Relaxed crystal structures

CdIn4As4Se (Cm), relaxed in r2SCAN+rVV10:
{"group": "Cm", "cell": {"a": 14.295, "b": 4.296, "c": 10.561, "beta": 119.51}, "sites": [["Cd", "2a", 0, 0, 0], ["In", "2a", 0.808, 0, 0.2022], ["In", "2a", 0.6052, 0, 0.4138], ["In", "2a", 0.4074, 0, 0.6076], ["In", "2a", 0.2021, 0, 0.8059], ["Se", "2a", 0.6083, 0, 0.1631], ["As", "2a", 0.4033, 0, 0.3542], ["As", "2a", 0.207, 0, 0.5576], ["As", "2a", 0.0041, 0, 0.7557], ["As", "2a", 0.8027, 0, 0.9531]]}
